Relaxed structures from a DFT study of the gas-phase oxidative addition W(CO)5 + H2O → WH(OH)(CO)5

They can include metastable forms and fragments. Learned potentials proposed many of the starting structures.

A free molecule (5 C, 2 H, 6 O and 1 W atoms, singlet), relaxed in ωB97X-D3(BJ):
14
pbc="F F F"
W -0.027 0.003 0.047
C -1.318 0.325 1.691
O -2.005 0.485 2.578
C 0.648 -1.859 0.696
O 1.006 -2.88 1.046
C -1.213 -0.35 -1.531
O -1.889 -0.556 -2.442
C 1.455 -0.247 -1.392
O 2.269 -0.402 -2.171
C -0.499 2.024 -0.39
O -0.735 3.113 -0.594
H -1.311 -1.178 -0.028
O 1.366 0.943 1.243
H 2.254 0.578 1.246

The reactants' complex (5 C, 2 H, 6 O and 1 W atoms, singlet), relaxed in ωB97X-D3(BJ):
14
pbc="F F F"
W 0.045 -0.015 -0.147
C -0.419 1.729 -1.158
O -0.654 2.671 -1.76
C -1.771 -0.811 -0.692
O -2.753 -1.279 -1.049
C 0.8 -0.762 -1.804
O 1.243 -1.202 -2.775
C 1.909 0.737 0.287
O 2.969 1.129 0.474
C 0.526 -1.764 0.81
O 0.814 -2.76 1.297
O -0.87 0.923 1.814
H -0.23 0.99 2.535
H -1.61 0.413 2.167
